Relaxed structures from a DFT study of Ru on C's site in SiC (P63mc)

They can include metastable forms and reference structures, such as a clean host or a free molecule. Learned potentials proposed many of the starting structures, and made any amorphous part.

A periodic cell (C47RuSi48, charge +4), relaxed in HSE06:
96
Lattice="0 0 10.0772 9.2335 5.3309 0 0 10.6619 0" pbc="T T T"
Si 1.531 2.707 0.024
Si 0.003 5.347 0.008
Si 3.073 5.342 0.008
Si 1.552 8.005 0.031
Si 4.612 7.999 0.012
Si 3.079 10.647 0.028
Si 6.146 10.66 0.008
Si 4.603 13.317 0.007
Si 7.653 13.314 0.027
Ru 8.61 5.687 1.194
C 6.337 5.36 1.835
C 7.758 7.822 1.836
C 1.598 2.697 1.917
C 0.038 5.31 1.895
C 3.145 5.349 1.896
C 1.52 8.008 1.91
C 4.63 7.987 1.898
C 6.172 10.592 1.894
C 3.057 10.671 1.907
C 4.654 13.305 1.898
C 7.692 13.256 1.92
Si 4.641 4.394 2.535
Si 0.014 7.074 2.549
Si 3.093 7.122 2.544
Si 4.611 9.748 2.541
Si 1.51 9.788 2.547
Si 7.747 9.77 2.534
Si 3.111 12.439 2.549
Si 1.596 4.47 2.55
Si 6.152 7.108 2.55
Si 6.158 12.37 2.551
Si 0.129 1.918 2.697
Si 7.632 14.917 2.697
C 1.557 4.448 4.43
C 4.635 4.437 4.408
C 0.004 7.096 4.434
C 3.083 7.11 4.427
C 6.166 7.101 4.428
C 1.526 9.78 4.445
C 4.617 9.765 4.425
C 7.708 9.758 4.407
C 3.09 12.439 4.433
C 6.159 12.419 4.432
C 0.022 1.784 4.516
C 7.697 15.08 4.516
Si 3.091 5.338 5.048
Si 1.544 7.981 5.041
Si 6.156 10.646 5.048
Si 3.095 10.664 5.04
Si 1.588 2.694 5.075
Si 0.014 5.322 5.055
Si 6.136 5.333 5.058
Si 4.614 7.997 5.053
Si 7.683 8.011 5.058
Si 0.016 10.653 5.08
Si 4.631 13.318 5.056
Si 7.694 13.271 5.076
C 1.557 2.702 6.945
C 4.617 2.665 6.94
C 0.001 5.33 6.939
C 3.083 5.333 6.934
C 6.128 5.322 6.933
C 1.551 7.983 6.937
C 4.612 7.999 6.937
C 7.689 8.023 6.933
C 3.098 10.657 6.934
C 6.158 10.656 6.934
C 7.673 13.295 6.948
C 0.004 10.66 7.074
Si 1.655 0.967 7.508
Si 7.59 6.279 7.479
Si 9.223 14.083 7.511
Si 0.007 3.572 7.567
Si 3.103 3.576 7.583
Si 1.546 6.203 7.573
Si 4.593 6.233 7.566
Si 3.083 8.883 7.577
Si 6.133 8.899 7.566
Si 7.69 11.52 7.583
Si 4.636 11.553 7.572
Si 6.144 14.201 7.567
Si 0.019 10.658 9.071
C 7.634 6.257 9.394
C 1.539 0.922 9.484
C 0.003 3.57 9.457
C 3.074 3.562 9.477
C 1.534 6.237 9.469
C 4.599 6.229 9.457
C 3.07 8.891 9.471
C 6.14 8.897 9.457
C 4.602 11.547 9.469
C 7.688 11.552 9.477
C 6.144 14.207 9.457
C 9.203 14.21 9.496
Si 6.101 5.31 10.014
Si 7.686 8.053 10.014

A periodic cell (C47RuSi48, charge +3, net moment 1 μB), relaxed in DD-RSH-CAM:
96
Lattice="0 0 10.0772 9.2335 5.3309 0 0 10.6619 0" pbc="T T T"
Si 1.535 2.696 0.022
Si 0.006 5.343 0.013
Si 3.078 5.338 0.013
Si 1.555 7.998 0.022
Si 4.618 7.996 0.015
Si 3.085 10.648 0.021
Si 6.151 10.658 0.014
Si 4.609 13.317 0.013
Si 7.665 13.316 0.023
Ru 8.705 5.631 1.205
C 1.586 2.699 1.917
C 0.023 5.318 1.899
C 6.243 5.341 1.879
C 3.114 5.351 1.898
C 7.729 7.916 1.88
C 1.516 8.011 1.903
C 4.625 7.991 1.9
C 6.156 10.617 1.898
C 3.054 10.673 1.902
C 4.638 13.314 1.901
C 7.686 13.266 1.917
Si 4.629 4.417 2.532
Si 1.577 4.475 2.543
Si 0.007 7.082 2.542
Si 3.084 7.124 2.536
Si 1.485 9.802 2.529
Si 4.606 9.756 2.535
Si 7.72 9.773 2.532
Si 3.101 12.443 2.543
Si 6.144 12.386 2.544
Si 6.154 7.108 2.551
Si 0.095 1.926 2.677
Si 7.612 14.944 2.677
C 4.627 4.438 4.418
C 1.551 4.45 4.428
C 0.002 7.099 4.431
C 3.084 7.11 4.423
C 6.164 7.102 4.435
C 1.526 9.78 4.438
C 4.617 9.766 4.422
C 7.702 9.765 4.417
C 3.086 12.44 4.431
C 6.153 12.423 4.429
C 0.017 1.788 4.51
C 7.692 15.082 4.51
Si 3.087 5.337 5.048
Si 1.545 7.983 5.032
Si 6.155 10.649 5.048
Si 3.093 10.662 5.031
Si 1.58 2.694 5.066
Si 0.009 5.325 5.053
Si 6.135 5.333 5.06
Si 4.615 7.997 5.051
Si 7.683 8.012 5.06
Si 0.014 10.654 5.071
Si 4.626 13.322 5.054
Si 7.69 13.276 5.067
C 1.559 2.702 6.937
C 0.004 5.328 6.941
C 3.087 5.331 6.936
C 6.137 5.322 6.941
C 1.559 7.976 6.922
C 4.617 7.996 6.938
C 7.693 8.016 6.941
C 3.107 10.653 6.921
C 6.16 10.653 6.936
C 4.621 13.325 6.941
C 7.673 13.291 6.938
C 0.013 10.654 7.071
Si 1.666 0.965 7.503
Si 7.607 6.269 7.501
Si 9.231 14.071 7.505
Si 0.01 3.567 7.572
Si 3.104 3.573 7.583
Si 1.55 6.201 7.572
Si 4.601 6.229 7.574
Si 3.086 8.881 7.572
Si 6.14 8.894 7.574
Si 4.639 11.55 7.572
Si 7.692 11.519 7.583
Si 6.149 14.201 7.572
Si 0.048 10.637 9.086
C 1.57 0.922 9.443
C 7.663 6.239 9.427
C 9.22 14.178 9.448
C 0.006 3.564 9.463
C 3.079 3.559 9.476
C 1.542 6.229 9.467
C 4.613 6.224 9.464
C 3.077 8.887 9.466
C 6.152 8.887 9.464
C 4.612 11.545 9.467
C 7.693 11.549 9.476
C 6.15 14.207 9.462
Si 6.118 5.307 10.053
Si 7.697 8.04 10.054

A periodic cell (C47RuSi48, charge +2, net moment 2 μB), relaxed in DD-RSH-CAM:
96
Lattice="0 0 10.0772 9.2335 5.3309 0 0 10.6619 0" pbc="T T T"
Si 0.016 5.332 0.005
Si 3.091 5.332 0.002
Si 4.625 7.992 0.004
Si 6.163 10.649 0.002
Si 4.624 13.313 0.005
Ru 8.552 5.728 1.533
C 1.604 2.728 1.893
C 0.011 5.321 1.896
C 6.179 5.329 1.894
C 3.1 5.367 1.888
C 1.511 8.014 1.879
C 4.618 7.994 1.891
C 7.707 7.974 1.893
C 6.139 10.617 1.888
C 3.05 10.676 1.881
C 7.671 13.239 1.891
C 4.63 13.323 1.896
Si 4.604 4.433 2.535
Si 1.58 4.5 2.529
Si 0.005 7.088 2.53
Si 3.072 7.136 2.522
Si 1.453 9.822 2.483
Si 4.591 9.76 2.521
Si 7.694 9.784 2.534
Si 3.096 12.442 2.532
Si 6.125 12.373 2.529
Si 6.138 7.116 2.56
Si 0.108 2.088 2.716
Si 7.48 14.856 2.712
C 3.083 1.779 4.421
C 4.617 4.441 4.422
C 1.549 4.453 4.418
C 0 7.101 4.42
C 3.082 7.112 4.409
C 6.165 7.101 4.439
C 1.521 9.783 4.393
C 4.614 9.766 4.409
C 7.695 9.771 4.422
C 6.15 12.423 4.418
C 0.018 1.817 4.513
C 7.667 15.067 4.51
Si 0.007 5.328 5.048
Si 3.084 5.342 5.046
Si 1.544 7.997 5.017
Si 4.614 7.997 5.045
Si 6.149 10.65 5.046
Si 0.008 10.657 5.04
Si 3.08 10.656 5.017
Si 4.622 13.322 5.049
Si 1.585 2.698 5.08
Si 6.132 5.332 5.079
Si 7.682 8.015 5.08
Si 7.689 13.271 5.08
C 1.565 2.687 6.941
C 0.01 5.324 6.933
C 3.093 5.33 6.932
C 1.561 7.983 6.901
C 4.625 7.992 6.93
C 3.101 10.649 6.901
C 6.164 10.649 6.932
C 0.016 10.652 6.946
C 4.628 13.322 6.934
C 7.689 13.294 6.94
C 6.157 5.324 6.955
C 7.701 7.998 6.955
Si 7.691 6.222 7.53
Si 0.014 8.821 7.492
Si 1.602 11.571 7.492
Si 0.017 3.557 7.565
Si 3.105 3.562 7.573
Si 1.553 6.211 7.555
Si 4.619 6.223 7.569
Si 3.088 8.88 7.551
Si 6.154 8.881 7.569
Si 4.633 11.543 7.556
Si 7.702 11.523 7.573
Si 6.162 14.201 7.565
C 0.018 8.804 9.387
C 1.621 11.577 9.387
C 0.019 3.553 9.459
C 3.098 3.555 9.466
C 1.556 6.21 9.452
C 4.629 6.219 9.46
C 7.704 6.215 9.454
C 3.089 8.88 9.45
C 6.163 8.876 9.46
C 4.637 11.542 9.454
C 7.705 11.534 9.466
C 6.166 14.202 9.459
Si 0.11 10.599 9.588
Si 1.555 2.68 10.071
Si 6.139 5.303 10.058
Si 1.564 7.975 10.072
Si 7.71 8.024 10.057
Si 3.11 10.651 10.074
Si 7.69 13.307 10.071

A periodic cell (C47RuSi48, charge +1, net moment 1 μB), relaxed in DD-RSH-CAM:
96
Lattice="0 0 10.0772 9.2335 5.3309 0 0 10.6619 0" pbc="T T T"
Si 1.54 2.697 0.034
Si 4.618 2.68 0.03
Si 3.081 5.347 0.032
Si 6.147 5.338 0.037
Si 0.007 5.354 0.031
Si 1.569 8.008 0.042
Si 4.628 8.013 0.032
Si 7.704 8.029 0.037
Si 3.096 10.667 0.036
Si 6.166 10.682 0.031
Si 7.689 13.352 0.033
Ru 9.226 15.83 1.333
C 1.551 2.686 1.918
C 4.624 2.679 1.914
C 0.003 5.347 1.914
C 3.068 5.335 1.913
C 6.088 5.358 1.925
C 1.577 7.961 1.929
C 4.623 8.015 1.915
C 7.684 8.028 1.921
C 3.14 10.679 1.922
C 6.175 10.679 1.912
C 7.707 13.342 1.924
Si 3.087 1.789 2.544
Si 4.582 4.449 2.546
Si 1.536 4.462 2.54
Si 3.103 7.095 2.547
Si 6.149 7.132 2.545
Si 4.655 9.787 2.543
Si 7.701 9.798 2.542
Si 6.152 12.448 2.546
Si 7.561 4.452 2.622
Si 0.016 7.118 2.552
Si 9.228 7.117 2.559
Si 1.648 9.743 2.582
C 3.082 1.79 4.439
C 1.539 4.463 4.433
C 4.607 4.451 4.438
C 0.005 7.127 4.445
C 3.094 7.115 4.439
C 6.16 7.123 4.441
C 4.633 9.784 4.436
C 7.702 9.796 4.434
C 6.155 12.451 4.437
C 0.004 1.794 4.469
C 7.674 4.455 4.497
C 1.56 9.781 4.48
Si 0.007 0.015 5.048
Si 1.55 2.694 5.045
Si 7.694 8.026 5.046
Si 4.619 2.679 5.062
Si 0.005 5.347 5.061
Si 3.078 5.344 5.063
Si 6.127 5.351 5.064
Si 1.558 7.995 5.055
Si 4.624 8.012 5.063
Si 3.107 10.677 5.054
Si 6.165 10.676 5.061
Si 7.69 13.325 5.061
C 1.554 2.712 6.93
C 6.123 5.343 6.94
C 1.565 7.992 6.939
C 7.69 8.043 6.93
C 3.117 10.673 6.935
C 7.684 13.326 6.945
C 4.624 2.683 6.953
C 0.005 5.347 6.953
C 3.08 5.347 6.952
C 4.622 8.015 6.954
C 6.164 10.681 6.951
C 0.004 0.021 7.079
Si 1.658 0.971 7.518
Si 7.585 6.302 7.518
Si 0.012 8.788 7.529
Si 0.006 3.577 7.583
Si 3.096 3.584 7.588
Si 6.155 3.569 7.587
Si 1.548 6.22 7.591
Si 4.6 6.244 7.594
Si 3.091 8.9 7.586
Si 6.151 8.916 7.589
Si 4.643 11.573 7.591
Si 7.699 11.552 7.593
Si 0.002 0.046 9.155
C 1.596 0.937 9.426
C 7.645 6.268 9.423
C 0.019 8.865 9.441
C 0.006 3.572 9.477
C 3.084 3.573 9.48
C 6.162 3.574 9.48
C 1.547 6.237 9.481
C 4.619 6.237 9.484
C 3.088 8.903 9.479
C 6.165 8.908 9.481
C 4.627 11.567 9.481
C 7.704 11.575 9.484

A periodic cell (C47RuSi48), relaxed in DD-RSH-CAM:
96
Lattice="0 0 10.0772 9.2335 5.3309 0 0 10.6619 0" pbc="T T T"
Si 1.539 2.675 0.003
Si 4.614 2.665 0.009
Si -0.001 5.334 0.009
Si 3.076 5.333 0.005
Si 6.147 5.328 0.003
Si 1.544 7.993 0.002
Si 4.618 7.996 0.009
Si 7.694 8.005 0.002
Si 3.085 10.659 0.003
Si 6.155 10.661 0.005
Si 7.686 13.323 0.003
Ru 9.231 5.331 1.792
C 1.575 2.725 1.893
C 4.609 2.662 1.897
C -0.001 5.339 1.897
C 3.073 5.335 1.888
C 6.085 5.333 1.891
C 1.569 7.938 1.89
C 4.622 7.993 1.896
C 7.658 8.053 1.889
C 3.146 10.664 1.893
C 6.154 10.657 1.888
C 7.66 13.267 1.891
Si 3.072 1.775 2.531
Si 4.577 4.434 2.523
Si 1.548 4.481 2.523
Si 3.102 7.08 2.523
Si 6.157 7.105 2.529
Si 4.654 9.764 2.522
Si 7.682 9.809 2.523
Si 6.127 12.41 2.523
Si 9.23 12.444 2.53
Si 0 1.997 2.603
Si 7.502 4.332 2.602
Si 1.729 9.665 2.603
C 3.07 1.774 4.426
C 4.601 4.437 4.418
C 1.539 4.457 4.417
C 3.088 7.1 4.417
C 6.16 7.105 4.424
C 4.628 9.768 4.417
C 7.691 9.788 4.417
C 6.142 12.43 4.418
C 9.232 12.446 4.424
C -0.001 1.824 4.469
C 7.651 4.418 4.468
C 1.578 9.751 4.469
Si 4.611 2.663 5.045
Si -0.001 5.337 5.044
Si 3.076 5.332 5.048
Si 9.232 5.331 4.996
Si 4.621 7.994 5.043
Si 6.155 10.662 5.048
Si 1.548 2.688 5.054
Si 6.131 5.329 5.054
Si 1.552 7.978 5.054
Si 7.684 8.019 5.053
Si 3.101 10.66 5.054
Si 7.679 13.308 5.054
C -0.001 0 6.915
C 1.546 2.684 6.928
C 4.616 2.666 6.933
C -0.001 5.331 6.933
C 3.077 5.332 6.935
C 6.135 5.33 6.928
C 1.549 7.981 6.928
C 4.615 7.997 6.932
C 7.686 8.014 6.928
C 3.097 10.66 6.928
C 6.155 10.662 6.935
C 7.683 13.312 6.928
Si 1.567 0.906 7.512
Si 7.667 6.236 7.511
Si 0 8.854 7.511
Si 0 3.557 7.563
Si 3.085 3.56 7.57
Si 6.154 3.554 7.563
Si 1.539 6.212 7.569
Si 4.609 6.224 7.569
Si 3.08 8.885 7.563
Si 6.149 8.89 7.569
Si 7.694 11.543 7.569
Si 4.624 11.555 7.57
C 1.586 0.917 9.396
C 7.649 6.246 9.394
C -0.001 8.833 9.395
C 0 3.556 9.459
C 3.082 3.56 9.46
C 6.155 3.555 9.458
C 1.54 6.216 9.459
C 4.612 6.223 9.459
C 3.078 8.886 9.459
C 6.152 8.889 9.458
C 7.694 11.546 9.46
C 4.623 11.553 9.46
Si -0.001 0.001 9.723

A periodic cell (C47RuSi48, charge -2), relaxed in DD-RSH-CAM:
96
Lattice="0 0 10.0772 9.2335 5.3309 0 0 10.6619 0" pbc="T T T"
Si 1.548 2.668 0.002
Si 0.01 5.34 0.005
Si 3.091 5.335 0.007
Si 1.549 8 0
Si 4.63 8.002 0.005
Si 3.083 10.669 0.003
Si 6.164 10.672 0.007
C 4.552 2.628 1.839
C 6.117 5.411 1.829
C 7.744 13.252 1.829
C 1.535 2.69 1.886
C 0.018 5.339 1.89
C 3.088 5.32 1.887
C 1.601 7.951 1.882
C 4.634 8.008 1.889
C 7.685 8.073 1.88
C 3.095 10.646 1.887
C 6.148 10.677 1.887
Ru 8.737 5.046 2.097
Si 3.048 1.76 2.495
Si 4.631 4.394 2.519
Si 1.549 4.45 2.508
Si 0.036 7.124 2.501
Si 3.114 7.085 2.507
Si 6.188 7.131 2.501
Si 9.222 7.145 2.526
Si 1.563 9.746 2.526
Si 4.627 9.778 2.507
Si 7.692 9.817 2.507
Si 6.12 12.475 2.52
Si 6.929 4 2.818
C 0.024 1.837 4.444
C 3.086 1.782 4.405
C 1.552 4.459 4.409
C 4.608 4.459 4.425
C 0.024 7.123 4.408
C 3.105 7.108 4.406
C 6.181 7.122 4.408
C 1.602 9.764 4.445
C 4.637 9.777 4.409
C 7.708 9.797 4.406
C 6.166 12.422 4.426
C 7.697 4.444 4.471
Si 0.038 0.022 4.966
Si 1.557 2.687 5.041
Si 4.63 2.673 5.029
Si 0.017 5.345 5.026
Si 3.082 5.345 5.041
Si 1.574 8.003 5.031
Si 4.637 8.004 5.026
Si 7.719 8.024 5.031
Si 3.106 10.667 5.04
Si 6.17 10.658 5.041
Si 6.151 5.355 5.065
Si 7.713 13.311 5.065
C 0.016 0.01 6.889
C 1.56 2.68 6.926
C 4.63 2.673 6.924
C 0.014 5.339 6.919
C 3.084 5.342 6.928
C 6.156 5.345 6.934
C 1.563 7.994 6.913
C 4.631 8.005 6.919
C 7.704 8.019 6.913
C 3.1 10.673 6.926
C 6.168 10.662 6.928
C 7.707 13.321 6.934
Si 1.553 0.897 7.547
Si 7.712 6.238 7.528
Si 0.025 8.891 7.528
Si 0.015 3.562 7.555
Si 3.091 3.566 7.559
Si 6.17 3.562 7.561
Si 1.55 6.227 7.563
Si 4.619 6.233 7.564
Si 3.092 8.894 7.555
Si 6.168 8.891 7.563
Si 7.707 11.546 7.564
Si 4.633 11.556 7.559
C 1.561 0.901 9.431
C 0.013 3.565 9.448
C 3.087 3.567 9.442
C 1.552 6.221 9.45
C 4.621 6.23 9.444
C 7.697 6.254 9.389
C 0.03 8.87 9.39
C 3.093 8.891 9.448
C 6.163 8.896 9.45
C 7.705 11.549 9.444
C 4.631 11.552 9.442
C 6.169 3.562 9.452
Si 0.004 0.003 10.049
Si 4.611 2.663 10.065
Si 6.185 5.354 10.058
Si 7.703 8.005 10.076
Si 7.73 13.341 10.059

A periodic cell (C47RuSi48, charge -1, net moment 1 μB), relaxed in DD-RSH-CAM:
96
Lattice="0 0 10.0772 9.2335 5.3309 0 0 10.6619 0" pbc="T T T"
Si 0.008 5.337 0.003
Si 4.625 8.002 0.003
C 6.089 5.378 1.849
C 7.702 13.246 1.849
C 1.553 2.697 1.885
C 4.596 2.653 1.871
C 0.006 5.34 1.89
C 3.063 5.332 1.881
C 1.583 7.954 1.881
C 4.628 7.998 1.89
C 7.679 8.056 1.88
C 6.147 10.649 1.881
C 3.111 10.659 1.885
Ru 8.803 5.084 2.068
Si 0.003 1.843 2.537
Si 3.062 1.769 2.51
Si 4.569 4.433 2.512
Si 1.536 4.455 2.513
Si 0.025 7.121 2.516
Si 3.1 7.093 2.511
Si 6.178 7.123 2.516
Si 1.596 9.744 2.537
Si 4.625 9.766 2.512
Si 7.692 9.801 2.511
Si 6.123 12.403 2.512
Si 7.019 4.053 2.781
C 0.02 1.835 4.448
C 3.085 1.781 4.412
C 1.55 4.459 4.41
C 4.613 4.452 4.414
C 0.018 7.122 4.415
C 3.1 7.107 4.408
C 6.176 7.116 4.415
C 1.599 9.763 4.448
C 4.636 9.775 4.41
C 7.704 9.794 4.408
C 6.162 12.431 4.414
C 7.681 4.435 4.472
Si 0.036 0.021 4.974
Si 1.555 2.688 5.046
Si 4.624 2.67 5.033
Si 0.012 5.342 5.032
Si 3.081 5.343 5.041
Si 1.57 8.001 5.038
Si 4.632 8.002 5.032
Si 7.714 8.021 5.038
Si 3.105 10.665 5.046
Si 6.167 10.659 5.041
Si 6.144 5.355 5.071
Si 7.709 13.306 5.071
C 0.01 0.006 6.891
C 1.557 2.68 6.927
C 4.628 2.672 6.924
C 0.01 5.336 6.922
C 3.084 5.338 6.928
C 6.152 5.341 6.936
C 1.559 7.993 6.918
C 4.626 8.003 6.922
C 7.701 8.016 6.918
C 3.099 10.67 6.927
C 6.165 10.664 6.928
C 7.701 13.319 6.936
Si 1.553 0.897 7.539
Si 7.705 6.235 7.529
Si 0.019 8.886 7.529
Si 0.012 3.56 7.557
Si 3.09 3.563 7.561
Si 6.166 3.56 7.559
Si 1.547 6.225 7.56
Si 4.617 6.232 7.564
Si 3.089 8.892 7.557
Si 6.164 8.889 7.56
Si 7.705 11.545 7.565
Si 4.63 11.556 7.561
C 1.565 0.904 9.421
C 3.089 3.563 9.449
C 1.547 6.22 9.448
C 4.619 6.228 9.449
C 7.687 6.248 9.397
C 0.02 8.865 9.397
C 6.16 8.893 9.448
C 7.702 11.548 9.449
C 4.63 11.556 9.449
C 0.01 3.561 9.45
C 6.166 3.56 9.451
C 3.088 8.89 9.451
Si 0.011 0.007 10.012
Si 1.547 2.667 10.076
Si 4.619 2.667 10.071
Si 3.082 5.337 10.074
Si 6.175 5.345 10.056
Si 1.546 7.999 10.074
Si 7.7 8.002 10.074
Si 3.082 10.668 10.076
Si 6.162 10.664 10.074
Si 7.716 13.338 10.056

A periodic cell (C47RuSi48, charge +4), relaxed in DD-RSH-CAM:
96
Lattice="0 0 10.0772 9.2335 5.3309 0 0 10.6619 0" pbc="T T T"
Si 1.53 2.707 0.023
Si 0.003 5.347 0.007
Si 3.073 5.342 0.008
Si 1.552 8.005 0.03
Si 4.613 7.999 0.012
Si 3.079 10.647 0.027
Si 6.146 10.66 0.008
Si 4.603 13.318 0.007
Si 7.653 13.315 0.026
Ru 8.607 5.688 1.191
C 6.335 5.36 1.835
C 7.757 7.823 1.836
C 1.597 2.695 1.916
C 0.038 5.311 1.895
C 3.143 5.348 1.895
C 1.52 8.008 1.91
C 4.631 7.987 1.898
C 6.171 10.593 1.893
C 3.058 10.671 1.907
C 4.654 13.305 1.897
C 7.694 13.258 1.919
Si 4.64 4.394 2.536
Si 1.594 4.469 2.55
Si 0.014 7.074 2.549
Si 3.094 7.122 2.544
Si 6.153 7.108 2.549
Si 4.613 9.748 2.542
Si 7.747 9.771 2.534
Si 3.11 12.439 2.549
Si 1.515 9.785 2.552
Si 6.158 12.371 2.551
Si 0.127 1.919 2.697
Si 7.63 14.919 2.697
C 1.556 4.448 4.43
C 4.635 4.436 4.409
C 0.004 7.096 4.434
C 3.084 7.11 4.428
C 6.166 7.1 4.428
C 1.528 9.779 4.448
C 4.618 9.765 4.426
C 7.708 9.758 4.408
C 3.09 12.439 4.433
C 6.159 12.42 4.432
C 0.022 1.784 4.516
C 7.697 15.08 4.516
Si 3.091 5.337 5.048
Si 1.544 7.98 5.042
Si 6.156 10.646 5.048
Si 3.096 10.665 5.041
Si 1.588 2.694 5.074
Si 0.014 5.322 5.055
Si 6.136 5.333 5.058
Si 4.615 7.997 5.053
Si 7.683 8.011 5.058
Si 0.017 10.652 5.079
Si 4.631 13.318 5.056
Si 7.694 13.271 5.076
C 1.557 2.702 6.945
C 0.001 5.33 6.939
C 3.083 5.332 6.934
C 6.128 5.322 6.933
C 1.552 7.983 6.937
C 4.612 7.999 6.937
C 7.689 8.023 6.933
C 3.099 10.657 6.934
C 6.158 10.656 6.934
C 4.618 13.327 6.94
C 7.672 13.295 6.947
C 0.004 10.66 7.073
Si 1.655 0.966 7.508
Si 7.591 6.279 7.479
Si 9.223 14.083 7.511
Si 0.007 3.572 7.567
Si 3.103 3.575 7.583
Si 1.546 6.203 7.573
Si 4.593 6.233 7.566
Si 3.083 8.883 7.578
Si 6.133 8.899 7.567
Si 7.69 11.52 7.583
Si 4.636 11.553 7.572
Si 6.144 14.201 7.567
Si 0.018 10.658 9.072
C 7.633 6.257 9.395
C 1.539 0.922 9.484
C 0.003 3.57 9.457
C 3.074 3.562 9.477
C 1.534 6.238 9.47
C 4.599 6.229 9.457
C 3.071 8.89 9.471
C 6.141 8.897 9.457
C 4.602 11.548 9.469
C 7.688 11.552 9.477
C 6.144 14.207 9.457
C 9.204 14.21 9.496
Si 6.102 5.31 10.014
Si 7.686 8.053 10.014
